Relaxed structures from a DFT study of Si in place of Al at the 180° domain wall on (21-30) in wurtzite AlN

They can include metastable forms and reference structures, such as a clean host or a free molecule. Learned potentials proposed many of the starting structures, and made any amorphous part.

The defect with the wall at one place (Al107N108Si, charge +1), relaxed in r2SCAN+rVV10:
216
Lattice="9.9454 0 0 0 8.2116 0 -0.0002 2.931 27.5021" pbc="T T T"
N 2.642 0.24 0.374
N 7.615 0.24 0.374
Al 4.557 0.252 0.379
Al 9.53 0.252 0.379
N 0.155 1.984 0.716
Al 2.071 1.971 0.717
N 5.128 1.984 0.715
Al 7.043 1.971 0.716
N 2.638 5.526 1.399
Al 4.559 5.529 1.404
N 7.612 5.526 1.399
Al 9.532 5.528 1.405
N 0.169 7.279 1.714
Al 2.056 7.272 1.701
N 5.142 7.279 1.712
Al 7.029 7.272 1.701
N 2.652 2.589 2.392
Al 4.543 2.588 2.383
N 7.625 2.589 2.392
Al 9.516 2.588 2.385
N 0.167 4.341 2.736
Al 2.059 4.346 2.723
N 5.14 4.341 2.733
Al 7.032 4.346 2.722
N 2.648 7.866 3.405
Al 4.545 7.868 3.404
N 7.621 7.866 3.405
Al 9.518 7.868 3.405
N 0.162 1.415 3.75
Al 2.06 1.412 3.742
N 5.135 1.415 3.746
Al 7.033 1.412 3.741
N 2.648 4.929 4.427
Al 4.546 4.93 4.421
N 7.622 4.929 4.427
Al 9.519 4.929 4.426
N 0.162 6.691 4.764
Al 2.061 6.691 4.752
N 5.135 6.69 4.76
Al 7.034 6.691 4.752
N 2.648 1.999 5.443
Al 4.546 1.999 5.433
N 7.621 1.999 5.442
Al 9.519 1.999 5.437
N 0.162 3.758 5.793
Al 2.06 3.758 5.774
N 5.135 3.758 5.783
Al 7.033 3.758 5.773
Al 4.546 7.277 6.446
Al 9.518 7.277 6.45
N 2.648 7.277 6.457
N 7.621 7.277 6.456
N 0.161 0.826 6.804
Al 2.06 0.825 6.787
N 5.134 0.824 6.796
Al 7.031 0.824 6.785
N 2.644 4.344 7.483
Al 4.545 4.345 7.467
N 7.621 4.343 7.481
Al 9.519 4.345 7.479
N 0.161 6.109 7.82
Al 2.057 6.107 7.799
N 5.133 6.105 7.812
Al 7.03 6.105 7.798
N 2.646 1.409 8.494
Al 4.544 1.411 8.477
N 7.617 1.408 8.491
Al 9.513 1.412 8.484
Al 2.056 3.165 8.818
N 5.129 3.169 8.832
Al 7.026 3.164 8.813
N 0.158 3.165 8.861
N 2.649 6.697 9.506
Al 4.543 6.689 9.497
N 7.624 6.694 9.505
Al 9.513 6.697 9.503
Al 2.055 8.449 9.839
N 5.134 8.445 9.844
Al 7.024 8.446 9.836
N 0.163 8.461 9.864
N 7.622 3.75 10.525
N 2.643 3.755 10.532
Al 4.537 3.763 10.517
Al 9.498 3.776 10.532
N 0.148 5.508 10.836
Al 2.071 5.51 10.816
N 5.12 5.507 10.833
Al 7.038 5.503 10.813
N 2.627 9.053 11.527
Al 4.552 9.058 11.504
N 7.612 9.051 11.519
Al 9.516 9.054 11.527
Al 2.086 2.57 11.843
Al 7.02 2.565 11.835
N 5.105 2.581 11.857
N 0.135 2.611 11.961
Al 0.259 6.107 12.593
N 2.162 6.101 12.609
Al 5.226 6.109 12.604
N 7.15 6.092 12.605
Al 2.747 7.83 12.947
N 4.659 7.842 12.94
Al 7.7 7.828 12.943
N 9.62 7.827 12.95
Si 0.294 3.18 13.627
Al 5.231 3.18 13.629
N 7.135 3.174 13.61
N 2.077 3.191 13.654
N 9.65 4.818 13.912
Al 2.756 4.947 13.941
N 4.63 4.919 13.934
Al 7.718 4.903 13.919
Al 0.281 8.446 14.594
N 2.16 8.458 14.614
Al 5.243 8.454 14.609
N 7.141 8.464 14.612
N 4.633 1.999 14.943
Al 7.715 2.01 14.93
N 9.654 2.065 14.861
Al 2.755 1.989 14.973
Al 0.277 5.517 15.646
N 2.163 5.521 15.627
Al 5.246 5.519 15.631
N 7.152 5.515 15.608
N 9.625 7.282 15.941
Al 2.76 7.279 15.977
N 4.657 7.277 15.959
Al 7.722 7.278 15.967
N 2.163 2.587 16.642
Al 5.245 2.584 16.648
N 7.15 2.582 16.624
Al 0.278 2.604 16.654
Al 2.761 4.348 16.991
N 4.658 4.344 16.974
Al 7.723 4.346 16.983
N 9.623 4.349 16.972
Al 0.27 7.862 17.659
N 2.166 7.865 17.654
Al 5.242 7.862 17.665
N 7.14 7.861 17.65
Al 2.757 9.622 18.008
N 4.654 9.624 17.989
Al 7.723 9.621 17.997
N 9.624 9.625 17.965
Al 0.268 4.934 18.684
N 2.165 4.931 18.669
Al 5.241 4.931 18.682
N 7.138 4.93 18.666
Al 2.754 6.691 19.021
N 4.651 6.69 19.008
Al 7.725 6.69 19.018
N 9.624 6.693 19.002
Al 0.265 10.209 19.689
N 2.162 10.209 19.685
Al 5.24 10.209 19.697
N 7.139 10.208 19.68
Al 2.753 3.757 20.035
N 4.65 3.756 20.023
Al 7.725 3.756 20.032
N 9.623 3.756 20.019
Al 0.266 7.277 20.711
N 2.163 7.276 20.703
Al 5.238 7.276 20.713
N 7.136 7.276 20.701
N 4.649 9.037 21.041
Al 7.724 9.035 21.049
N 9.622 9.037 21.035
Al 2.751 9.036 21.052
Al 0.264 4.342 21.726
N 2.162 4.343 21.718
Al 5.237 4.343 21.728
N 7.135 4.343 21.716
Al 2.751 6.102 22.067
N 4.649 6.102 22.058
Al 7.723 6.102 22.065
N 9.621 6.102 22.055
Al 0.263 9.622 22.743
N 2.162 9.622 22.738
Al 5.236 9.622 22.746
N 7.135 9.622 22.736
Al 2.751 3.171 23.079
N 4.648 3.171 23.075
Al 7.724 3.171 23.078
N 9.621 3.171 23.073
Al 0.264 6.689 23.757
N 2.162 6.686 23.753
Al 5.237 6.689 23.758
N 7.135 6.686 23.753
Al 2.752 8.445 24.095
N 4.649 8.447 24.095
Al 7.725 8.445 24.094
N 9.622 8.447 24.093
Al 0.266 3.755 24.777
N 2.158 3.759 24.767
Al 5.239 3.755 24.778
N 7.131 3.759 24.767
Al 2.754 5.513 25.116
N 4.645 5.512 25.108
Al 7.727 5.513 25.116
N 9.617 5.512 25.108
Al 0.269 9.04 25.797
N 2.155 9.034 25.787
Al 5.242 9.04 25.798
N 7.129 9.033 25.787
Al 2.738 10.784 26.096
N 4.659 10.786 26.102
Al 7.711 10.784 26.096
N 9.632 10.786 26.101
Al 0.254 6.13 26.783
N 2.17 6.117 26.785
Al 5.227 6.13 26.783
N 7.143 6.117 26.785
Al 2.74 7.849 27.121
Al 7.713 7.849 27.121
N 4.655 7.861 27.126
N 9.628 7.861 27.126

The defect with the wall at one place (Al107N108Si, charge +1), relaxed in r2SCAN+rVV10:
216
Lattice="9.9454 0 0 0 8.2116 0 -0.0002 2.931 27.5021" pbc="T T T"
N 2.642 0.24 0.375
N 7.615 0.24 0.374
Al 4.557 0.252 0.379
Al 9.53 0.251 0.379
N 0.155 1.984 0.716
Al 2.071 1.971 0.717
N 5.128 1.984 0.715
Al 7.044 1.971 0.716
N 2.639 5.526 1.399
Al 4.559 5.529 1.403
N 7.612 5.526 1.398
Al 9.532 5.528 1.405
N 0.169 7.279 1.714
Al 2.056 7.272 1.702
N 5.142 7.279 1.713
Al 7.029 7.272 1.702
N 2.653 2.589 2.392
Al 4.544 2.587 2.383
N 7.626 2.589 2.392
Al 9.517 2.587 2.385
N 0.167 4.341 2.735
Al 2.059 4.346 2.722
N 5.14 4.341 2.732
Al 7.032 4.346 2.722
N 2.649 7.865 3.405
Al 4.546 7.868 3.404
N 7.622 7.865 3.406
Al 9.519 7.867 3.406
N 0.163 1.415 3.75
Al 2.061 1.412 3.742
N 5.136 1.414 3.747
Al 7.034 1.412 3.742
N 2.649 4.929 4.427
Al 4.547 4.93 4.421
N 7.623 4.929 4.426
Al 9.52 4.929 4.425
N 0.163 6.691 4.765
Al 2.063 6.691 4.753
N 5.136 6.69 4.761
Al 7.035 6.69 4.754
N 2.649 1.999 5.444
Al 4.548 1.998 5.434
N 7.623 1.998 5.443
Al 9.52 1.998 5.437
N 0.163 3.758 5.791
Al 2.061 3.758 5.773
N 5.136 3.758 5.782
Al 7.035 3.758 5.772
Al 4.548 7.277 6.448
N 2.649 7.277 6.458
N 7.622 7.276 6.459
Al 9.52 7.278 6.45
N 0.163 0.826 6.805
Al 2.061 0.825 6.788
N 5.135 0.825 6.798
Al 7.032 0.824 6.787
N 2.647 4.344 7.479
Al 4.546 4.344 7.464
N 7.624 4.343 7.478
Al 9.52 4.344 7.476
N 0.163 6.107 7.82
Al 2.061 6.105 7.802
N 5.135 6.103 7.813
Al 7.033 6.103 7.803
N 2.647 1.412 8.495
Al 4.547 1.41 8.482
N 7.619 1.41 8.494
Al 9.516 1.411 8.488
Al 2.059 3.17 8.817
N 5.132 3.172 8.83
Al 7.028 3.17 8.814
N 0.161 3.168 8.857
N 2.647 6.69 9.509
Al 4.547 6.689 9.494
N 7.622 6.687 9.512
Al 9.517 6.698 9.498
Al 2.059 8.447 9.832
N 5.131 8.447 9.848
Al 7.027 8.444 9.83
N 0.16 8.465 9.869
N 2.644 3.759 10.529
Al 4.542 3.756 10.513
N 7.623 3.755 10.525
Al 9.504 3.767 10.527
N 0.167 5.509 10.857
Al 2.057 5.517 10.85
N 5.138 5.51 10.86
Al 7.028 5.512 10.857
N 2.646 9.039 11.544
Al 4.54 9.033 11.537
N 7.625 9.035 11.538
Al 9.501 9.03 11.558
Al 2.091 2.571 11.835
Al 7.022 2.566 11.827
N 5.102 2.572 11.851
N 0.133 2.606 11.956
N 2.632 6.113 12.532
Al 4.551 6.126 12.521
N 7.634 6.108 12.541
Al 9.535 6.117 12.51
N 0.155 7.844 12.874
Al 2.073 7.845 12.863
Al 7.043 7.844 12.861
N 5.13 7.853 12.869
Si 0.294 3.183 13.62
N 2.076 3.184 13.648
Al 5.231 3.181 13.62
N 7.13 3.168 13.604
N 9.661 4.805 13.928
Al 7.697 4.883 13.949
Al 2.741 4.922 13.971
N 4.64 4.902 13.955
Al 0.26 8.46 14.634
N 2.168 8.464 14.638
Al 5.229 8.462 14.645
N 7.159 8.469 14.632
N 4.632 2.003 14.941
Al 7.717 2.005 14.925
N 9.65 2.069 14.859
Al 2.757 1.983 14.97
Al 0.274 5.515 15.635
N 2.153 5.525 15.629
Al 5.244 5.518 15.625
N 7.144 5.518 15.611
N 9.616 7.275 15.942
Al 2.758 7.281 15.97
N 4.65 7.272 15.961
Al 7.721 7.28 15.962
N 2.162 2.591 16.639
Al 5.244 2.59 16.648
N 7.149 2.585 16.621
Al 0.277 2.609 16.654
Al 2.76 4.349 16.994
N 4.655 4.347 16.976
Al 7.722 4.346 16.987
N 9.62 4.352 16.972
N 7.138 7.86 17.649
Al 0.269 7.86 17.661
N 2.163 7.863 17.653
Al 5.241 7.861 17.668
Al 2.754 9.622 18.004
N 4.653 9.624 17.986
Al 7.72 9.621 17.993
N 9.622 9.625 17.961
Al 0.266 4.935 18.683
N 2.163 4.932 18.67
Al 5.238 4.932 18.683
N 7.136 4.931 18.667
Al 2.752 6.692 19.021
N 4.649 6.691 19.009
Al 7.723 6.691 19.018
N 9.621 6.693 19.003
Al 0.263 10.209 19.687
N 2.16 10.209 19.683
Al 5.238 10.209 19.695
N 7.138 10.208 19.678
Al 2.751 3.757 20.035
N 4.649 3.756 20.023
Al 7.723 3.756 20.032
N 9.621 3.756 20.018
Al 0.264 7.277 20.711
N 2.161 7.277 20.703
Al 5.236 7.277 20.714
N 7.135 7.276 20.702
N 4.648 9.037 21.04
Al 7.722 9.036 21.048
N 9.62 9.038 21.034
Al 2.75 9.036 21.051
Al 0.263 4.342 21.726
N 2.161 4.343 21.718
Al 5.236 4.343 21.728
N 7.134 4.343 21.716
Al 2.749 6.102 22.067
N 4.647 6.102 22.058
Al 7.722 6.102 22.065
N 9.62 6.102 22.055
Al 0.262 9.622 22.742
N 2.161 9.622 22.737
Al 5.235 9.622 22.745
N 7.134 9.622 22.735
Al 2.75 3.171 23.079
N 4.647 3.171 23.075
Al 7.723 3.171 23.078
N 9.62 3.171 23.073
Al 0.263 6.689 23.757
N 2.161 6.686 23.753
Al 5.236 6.689 23.758
N 7.134 6.686 23.753
Al 2.751 8.445 24.094
N 4.648 8.447 24.094
Al 7.724 8.445 24.093
N 9.621 8.447 24.092
Al 0.265 3.755 24.777
N 2.157 3.759 24.767
Al 5.238 3.755 24.778
N 7.13 3.759 24.767
Al 2.753 5.513 25.116
N 4.644 5.512 25.108
Al 7.726 5.513 25.116
N 9.617 5.512 25.108
Al 0.268 9.04 25.797
N 2.155 9.034 25.787
Al 5.241 9.04 25.798
N 7.128 9.033 25.786
Al 2.738 10.784 26.096
N 4.658 10.787 26.102
Al 7.711 10.784 26.096
N 9.631 10.787 26.101
Al 0.254 6.13 26.783
N 2.169 6.117 26.785
Al 5.227 6.13 26.784
N 7.142 6.117 26.785
Al 2.74 7.849 27.12
Al 7.713 7.849 27.12
N 4.655 7.861 27.125
N 9.628 7.861 27.125

The defect with the wall at one place (Al107N108Si, charge +1), relaxed in r2SCAN+rVV10:
216
Lattice="9.9454 0 0 0 8.2116 0 -0.0002 2.931 27.5021" pbc="T T T"
N 2.645 0.24 0.376
N 7.618 0.24 0.376
Al 4.56 0.252 0.381
Al 9.533 0.252 0.381
N 0.158 1.984 0.717
Al 2.074 1.971 0.717
N 5.131 1.984 0.716
Al 7.047 1.971 0.717
N 2.642 5.525 1.4
Al 4.562 5.528 1.405
N 7.615 5.526 1.4
Al 9.536 5.528 1.406
N 0.172 7.279 1.715
Al 2.059 7.272 1.703
N 5.145 7.279 1.714
Al 7.032 7.272 1.703
N 2.656 2.588 2.393
Al 4.547 2.587 2.384
N 7.629 2.589 2.393
Al 9.52 2.587 2.385
N 0.171 4.341 2.736
Al 2.063 4.345 2.724
N 5.143 4.341 2.734
Al 7.036 4.345 2.723
N 2.652 7.865 3.407
Al 4.549 7.867 3.406
N 7.625 7.865 3.406
Al 9.522 7.867 3.407
N 0.167 1.414 3.75
Al 2.065 1.412 3.743
N 5.139 1.414 3.748
Al 7.037 1.412 3.742
N 2.653 4.928 4.428
Al 4.55 4.929 4.422
N 7.626 4.929 4.427
Al 9.523 4.929 4.425
N 0.167 6.69 4.765
Al 2.066 6.69 4.755
N 5.139 6.69 4.763
Al 7.039 6.69 4.754
N 2.653 1.998 5.444
Al 4.551 1.998 5.434
N 7.626 1.998 5.443
Al 9.524 1.998 5.437
N 0.167 3.757 5.791
Al 2.065 3.757 5.776
N 5.139 3.757 5.785
Al 7.038 3.758 5.773
Al 4.551 7.276 6.449
N 2.652 7.275 6.46
N 7.626 7.276 6.458
Al 9.523 7.276 6.451
N 0.166 0.825 6.803
Al 2.065 0.823 6.787
N 5.139 0.824 6.797
Al 7.036 0.824 6.785
N 2.65 4.342 7.483
Al 4.549 4.344 7.468
N 7.627 4.344 7.479
Al 9.524 4.344 7.475
N 0.166 6.106 7.822
Al 2.064 6.104 7.805
N 5.138 6.103 7.816
Al 7.036 6.104 7.802
N 2.652 1.409 8.492
Al 4.549 1.409 8.48
N 7.624 1.411 8.491
Al 9.52 1.41 8.485
Al 2.065 3.165 8.824
N 5.135 3.169 8.834
Al 7.032 3.169 8.814
N 0.166 3.165 8.854
N 2.649 6.689 9.514
Al 4.549 6.689 9.499
N 7.625 6.691 9.51
Al 9.524 6.696 9.502
Al 7.031 8.449 9.829
Al 2.064 8.451 9.834
N 5.136 8.451 9.849
N 0.165 8.464 9.865
N 2.64 3.743 10.537
Al 4.546 3.753 10.516
N 7.626 3.756 10.522
Al 9.513 3.771 10.517
Al 2.064 5.509 10.85
Al 7.026 5.514 10.843
N 0.167 5.512 10.866
N 5.131 5.511 10.863
N 2.646 9.043 11.542
Al 4.546 9.031 11.537
N 7.632 9.041 11.537
Al 9.513 9.014 11.553
Al 7.033 2.577 11.848
Al 2.071 2.58 11.897
N 5.154 2.578 11.884
N 0.134 2.607 11.988
N 7.636 6.102 12.546
Al 9.512 6.095 12.542
N 2.65 6.088 12.561
Al 4.544 6.099 12.556
Al 7.041 7.85 12.847
N 0.16 7.83 12.873
Al 2.087 7.843 12.858
N 5.124 7.847 12.865
Al 4.558 3.194 13.543
N 7.712 3.207 13.52
Si 9.494 3.194 13.546
N 2.658 3.176 13.555
N 0.127 4.815 13.868
Al 2.09 4.894 13.882
N 5.15 4.915 13.881
Al 7.049 4.939 13.876
Al 0.271 8.469 14.627
N 2.174 8.458 14.633
Al 5.234 8.457 14.641
N 7.157 8.46 14.623
N 9.649 2.052 14.888
Al 2.769 1.965 14.987
N 4.684 1.982 14.971
Al 7.697 1.971 14.98
N 2.154 5.525 15.637
N 7.163 5.528 15.647
Al 0.247 5.526 15.671
Al 5.239 5.526 15.668
N 9.621 7.289 15.945
Al 2.76 7.27 15.962
N 4.647 7.272 15.963
Al 7.732 7.278 15.963
Al 0.284 2.608 16.643
N 2.165 2.59 16.637
N 7.144 2.595 16.634
Al 5.247 2.589 16.652
Al 2.756 4.349 16.982
N 4.648 4.343 16.98
N 9.619 4.345 16.98
Al 7.729 4.352 16.991
N 2.169 7.864 17.65
N 7.14 7.868 17.649
Al 0.275 7.867 17.664
Al 5.242 7.867 17.67
Al 2.757 9.622 18.007
N 4.655 9.627 17.994
Al 7.726 9.624 18.004
N 9.626 9.631 17.964
Al 0.271 4.935 18.689
N 2.166 4.931 18.668
Al 5.239 4.932 18.688
N 7.137 4.932 18.672
Al 2.754 6.692 19.019
N 4.652 6.692 19.009
Al 7.724 6.694 19.018
N 9.624 6.695 19.002
Al 0.266 10.211 19.689
N 2.163 10.21 19.684
Al 5.24 10.21 19.7
N 7.14 10.211 19.684
Al 2.753 3.758 20.035
N 4.651 3.757 20.027
Al 7.725 3.76 20.037
N 9.623 3.758 20.023
Al 0.267 7.278 20.712
N 2.164 7.277 20.703
Al 5.239 7.278 20.715
N 7.137 7.278 20.703
N 4.65 9.037 21.044
N 9.623 9.039 21.035
Al 2.752 9.037 21.052
Al 7.725 9.037 21.052
Al 0.266 4.343 21.729
N 2.163 4.344 21.719
Al 5.238 4.344 21.731
N 7.136 4.344 21.72
Al 2.752 6.103 22.067
N 4.65 6.104 22.06
Al 7.724 6.104 22.067
N 9.623 6.104 22.056
Al 0.264 9.623 22.744
N 2.163 9.623 22.738
Al 5.237 9.623 22.748
N 7.137 9.623 22.738
Al 2.753 3.172 23.08
N 4.65 3.172 23.077
Al 7.726 3.172 23.081
N 9.623 3.172 23.075
Al 0.266 6.69 23.758
N 2.164 6.687 23.754
Al 5.239 6.69 23.76
N 7.137 6.687 23.754
Al 2.754 8.446 24.096
N 4.651 8.448 24.096
Al 7.727 8.446 24.096
N 9.624 8.448 24.093
Al 0.268 3.755 24.779
N 2.16 3.76 24.769
Al 5.241 3.756 24.78
N 7.133 3.76 24.77
Al 2.756 5.514 25.117
N 4.647 5.513 25.11
Al 7.729 5.514 25.117
N 9.62 5.513 25.109
Al 0.271 9.04 25.798
N 2.158 9.034 25.788
Al 5.244 9.041 25.8
N 7.131 9.034 25.788
Al 2.741 10.784 26.097
N 4.661 10.787 26.103
Al 7.714 10.784 26.098
N 9.634 10.787 26.103
Al 0.257 6.13 26.784
N 2.172 6.117 26.786
Al 5.23 6.13 26.785
N 7.145 6.117 26.786
Al 2.743 7.849 27.122
Al 7.716 7.849 27.122
N 4.658 7.861 27.127
N 9.631 7.861 27.127

The defect with the wall at one place (Al107N108Si, charge +1), relaxed in r2SCAN+rVV10:
216
Lattice="9.9454 0 0 0 8.2116 0 -0.0002 2.931 27.5021" pbc="T T T"
N 2.645 0.24 0.376
N 7.618 0.24 0.376
Al 4.56 0.251 0.38
Al 9.532 0.252 0.381
N 0.158 1.984 0.717
Al 2.074 1.971 0.717
N 5.131 1.984 0.717
Al 7.046 1.971 0.718
N 2.642 5.526 1.4
Al 4.562 5.529 1.405
N 7.615 5.526 1.401
Al 9.535 5.528 1.406
N 0.172 7.279 1.715
Al 2.059 7.272 1.702
N 5.145 7.279 1.714
Al 7.032 7.272 1.703
N 2.656 2.589 2.393
Al 4.547 2.588 2.384
N 7.629 2.589 2.393
Al 9.52 2.588 2.385
N 0.171 4.341 2.736
Al 2.063 4.346 2.723
N 5.144 4.341 2.734
Al 7.036 4.346 2.723
N 2.653 7.866 3.406
Al 4.55 7.868 3.405
N 7.626 7.866 3.406
Al 9.522 7.868 3.406
Al 2.065 1.412 3.743
N 5.14 1.415 3.748
Al 7.038 1.412 3.743
N 0.167 1.415 3.75
N 2.654 4.929 4.428
Al 4.551 4.93 4.422
N 7.627 4.929 4.428
Al 9.524 4.93 4.425
N 0.168 6.691 4.765
Al 2.067 6.691 4.754
N 5.14 6.691 4.762
Al 7.04 6.691 4.754
N 2.654 1.999 5.443
Al 4.552 1.999 5.434
N 7.627 1.999 5.444
Al 9.525 1.999 5.437
N 0.168 3.758 5.791
Al 2.066 3.758 5.775
N 5.141 3.758 5.785
Al 7.039 3.758 5.774
Al 4.552 7.277 6.448
Al 9.525 7.278 6.45
N 2.654 7.277 6.458
N 7.627 7.277 6.458
N 0.167 0.826 6.804
Al 2.066 0.825 6.787
N 5.141 0.825 6.798
Al 7.038 0.825 6.787
N 2.652 4.344 7.481
Al 4.551 4.345 7.467
N 7.629 4.344 7.481
Al 9.526 4.345 7.475
N 0.168 6.107 7.819
Al 2.066 6.105 7.802
N 5.14 6.104 7.814
Al 7.038 6.105 7.802
N 2.654 1.411 8.492
Al 4.551 1.411 8.48
N 7.625 1.412 8.494
Al 9.521 1.412 8.484
Al 2.068 3.168 8.822
N 5.138 3.171 8.835
Al 7.035 3.17 8.818
N 0.168 3.168 8.854
N 2.652 6.692 9.509
Al 4.55 6.691 9.495
N 7.628 6.692 9.509
Al 9.525 6.697 9.498
Al 7.034 8.449 9.833
Al 2.068 8.452 9.835
N 5.138 8.45 9.848
N 0.168 8.464 9.863
N 2.645 3.75 10.535
Al 4.553 3.756 10.518
N 7.628 3.758 10.529
Al 9.516 3.773 10.519
Al 2.068 5.518 10.848
Al 7.029 5.52 10.845
N 0.17 5.518 10.862
N 5.136 5.517 10.859
N 2.644 9.04 11.543
Al 4.551 9.035 11.53
N 7.63 9.032 11.542
Al 9.516 9.017 11.545
Al 2.079 2.583 11.881
N 5.155 2.582 11.885
Al 7.042 2.574 11.851
N 0.134 2.612 11.981
N 7.636 6.105 12.549
Al 9.516 6.09 12.537
N 2.652 6.099 12.556
Al 4.552 6.096 12.551
N 0.176 7.837 12.895
Al 2.069 7.856 12.893
N 5.138 7.854 12.889
Al 7.026 7.858 12.89
N 2.675 3.169 13.565
Al 4.555 3.173 13.571
N 7.738 3.172 13.567
Si 9.511 3.174 13.57
N 0.129 4.815 13.859
Al 2.098 4.906 13.87
N 5.152 4.91 13.873
Al 7.06 4.933 13.874
Al 9.529 8.475 14.544
N 2.634 8.473 14.563
Al 4.56 8.477 14.559
N 7.628 8.47 14.553
N 0.131 2.068 14.817
Al 2.093 1.996 14.889
N 5.154 1.998 14.888
Al 7.057 1.977 14.909
N 2.153 5.516 15.63
N 7.159 5.521 15.645
Al 0.252 5.523 15.665
Al 5.239 5.529 15.658
Al 2.741 7.247 15.994
N 4.656 7.257 15.98
Al 7.72 7.255 15.997
N 9.643 7.268 15.967
Al 0.247 2.613 16.683
N 2.154 2.589 16.652
Al 5.236 2.598 16.682
N 7.158 2.598 16.665
Al 2.753 4.338 16.976
N 4.64 4.344 16.974
Al 7.727 4.345 16.991
N 9.613 4.351 16.981
Al 0.273 7.863 17.662
N 2.16 7.864 17.656
Al 5.24 7.865 17.661
N 7.133 7.869 17.655
Al 2.751 9.622 17.997
N 4.643 9.622 17.99
Al 7.726 9.623 18.003
N 9.619 9.62 17.977
Al 0.268 4.938 18.691
N 2.163 4.931 18.663
Al 5.236 4.935 18.686
N 7.133 4.934 18.672
Al 2.753 6.689 19.023
N 4.649 6.694 19.01
Al 7.721 6.692 19.024
N 9.62 6.695 19.007
Al 0.265 10.208 19.697
N 2.161 10.207 19.682
Al 5.237 10.208 19.701
N 7.135 10.208 19.687
Al 2.749 3.756 20.032
N 4.647 3.756 20.023
Al 7.72 3.757 20.035
N 9.62 3.756 20.021
Al 0.263 7.277 20.715
N 2.161 7.276 20.704
Al 5.236 7.277 20.715
N 7.134 7.278 20.706
N 4.647 9.036 21.044
N 9.62 9.037 21.04
Al 2.749 9.036 21.051
Al 7.722 9.037 21.054
Al 0.263 4.342 21.729
N 2.161 4.342 21.717
Al 5.236 4.343 21.729
N 7.134 4.343 21.72
Al 2.75 6.102 22.067
N 4.647 6.102 22.059
Al 7.722 6.102 22.068
N 9.62 6.102 22.058
Al 0.262 9.622 22.747
N 2.161 9.622 22.738
Al 5.235 9.622 22.748
N 7.134 9.622 22.741
Al 2.751 3.171 23.079
N 4.648 3.171 23.076
Al 7.724 3.171 23.081
N 9.621 3.171 23.075
Al 0.264 6.688 23.759
N 2.162 6.686 23.754
Al 5.237 6.689 23.76
N 7.135 6.686 23.755
Al 2.752 8.445 24.096
N 4.649 8.447 24.096
Al 7.725 8.445 24.097
N 9.622 8.447 24.095
Al 0.267 3.755 24.779
N 2.159 3.759 24.768
Al 5.239 3.755 24.779
N 7.131 3.76 24.77
Al 2.755 5.513 25.117
N 4.646 5.512 25.11
Al 7.728 5.513 25.118
N 9.618 5.512 25.11
Al 0.27 9.04 25.799
N 2.157 9.033 25.788
Al 5.243 9.04 25.799
N 7.13 9.034 25.789
Al 2.74 10.783 26.097
N 4.66 10.786 26.103
Al 7.713 10.784 26.098
N 9.633 10.786 26.103
Al 0.256 6.13 26.785
N 2.171 6.117 26.786
Al 5.229 6.13 26.785
N 7.144 6.117 26.787
Al 2.742 7.849 27.122
Al 7.715 7.849 27.122
N 4.657 7.861 27.127
N 9.63 7.861 27.127
